Crystal record: Zr4Ti2BSb2 (Amm2)

Zr4Ti2BSb2 was built from Ti6BSb2 (P-62m; itself a constructed crystal) by replacing 66.7% of the Ti by Zr in an ordered pattern.

Method
VASP relaxed the cell in r2SCAN, with PBE PAW potentials (B, Ti_sv, Zr_sv, Sb), a 520 eV cutoff, Gaussian smearing of 0.1 eV. That geometry also served for TM (VASP). A copy was also relaxed with PBEsol (VASP) and the machine-learned potential PET-OMat-S.

Computing times, on virtual CPUs of a shared Intel Xeon server
Method | k-points | One run
r2SCAN (VASP) | 6×6×10 | not given
r2SCAN (GPAW) | 6×6×10 | 9.7 min on 8 CPUs
PBEsol (VASP) | 6×6×10 | not given
TM (VASP) | 6×6×10 | not given
PET-OMat-S | n/a | under 1 s on 1 CPU
One run is the wall time to compute the 9-atom cell from scratch, at fixed geometry with those k-points, plus any analysis of its bands, orbitals and charges, which differs between methods.

TM is Tao and Mo's meta-GGA, which comes from an expansion of the density matrix. The density of states is a broadened average over interpolated bands, and can be 20% or more from the value at the Fermi level itself.

Properties
Property | Method and value
Formation energy (eV/atom) | r2SCAN gives −0.695, PBEsol gives −0.666, PET-OMat-S gives −0.589
Volume per atom (Å³) | r2SCAN gives 19.35, PBEsol gives 18.76, PET-OMat-S gives 19.45
Bulk modulus (GPa) | PET-OMat-S gives 117
Density of states within 0.4 eV of E_F (states/eV per atom) | r2SCAN gives 0.46, PBEsol gives 0.55, TM gives 0.53

It has no band gap in r2SCAN, and the states at the Fermi level are mainly Zr d and Ti d.

Stability
At 0 K, PET-OMat-S finds no imaginary vibration in a supercell of 18 atoms. Its r2SCAN energy of mixing from Ti6BSb2 and Zr6BSb2 in the P-62m structure is −25 meV/atom.

Structure
data_Zr4Ti2BSb2
_symmetry_space_group_name_H-M 'Amm2'
_symmetry_Int_Tables_number 38
_cell_length_a 3.76
_cell_length_b 12.673
_cell_length_c 7.307
_cell_angle_alpha 90
_cell_angle_beta 90
_cell_angle_gamma 90
loop_
_atom_site_label
_atom_site_fract_x
_atom_site_fract_y
_atom_site_fract_z
B1 0 0 0.0115
Zr1 0 0 0.3806
Zr2 0 0.3069 0.3079
Zr3 0.5 0 0.7742
Ti1 0.5 0.1096 0.1127
Sb1 0.5 0.1696 0.4962